Relaxed crystal structures

NaFe3H6 (C2/m), relaxed in r2SCAN:
{"group": "C2/m", "cell": {"a": 4.418, "b": 7.652, "c": 5.784, "beta": 105.1}, "sites": [["Na", "2a", 0, 0, 0], ["Fe", "2d", 0, 0.5, 0.5], ["Fe", "4h", 0, 0.1657, 0.5], ["H", "4i", 0.2275, 0, 0.6722], ["H", "8j", 0.2236, 0.3323, 0.6699]]}

FeCo3H (Pm-3m), relaxed in r2SCAN:
{"group": "Pm-3m", "cell": {"a": 3.581}, "sites": [["Fe", "1a", 0, 0, 0], ["Co", "3c", 0, 0.5, 0.5], ["H", "1b", 0.5, 0.5, 0.5]]}

Fe2Co2H (I4/mmm), relaxed in r2SCAN:
{"group": "I4/mmm", "cell": {"a": 3.949, "c": 6.19}, "sites": [["H", "2a", 0, 0, 0], ["Co", "4e", 0, 0, 0.2696], ["Fe", "4c", 0, 0.5, 0]]}

FeCo7H (F-43m), relaxed in r2SCAN:
{"group": "F-43m", "cell": {"a": 7.11}, "sites": [["Fe", "4a", 0, 0, 0], ["Co", "4b", 0.5, 0.5, 0.5], ["Co", "24g", 0.9958, 0.25, 0.25], ["H", "4c", 0.25, 0.25, 0.25]]}

Fe2Co6H (I4/mmm), relaxed in r2SCAN:
{"group": "I4/mmm", "cell": {"a": 5.601, "c": 5.83}, "sites": [["H", "2a", 0, 0, 0], ["Co", "4e", 0, 0, 0.2881], ["Co", "8h", 0.2414, 0.2414, 0], ["Fe", "4d", 0, 0.5, 0.25]]}

FeH (Fm-3m), relaxed in r2SCAN:
{"group": "Fm-3m", "cell": {"a": 3.792}, "sites": [["Fe", "4a", 0, 0, 0], ["H", "4b", 0.5, 0.5, 0.5]]}
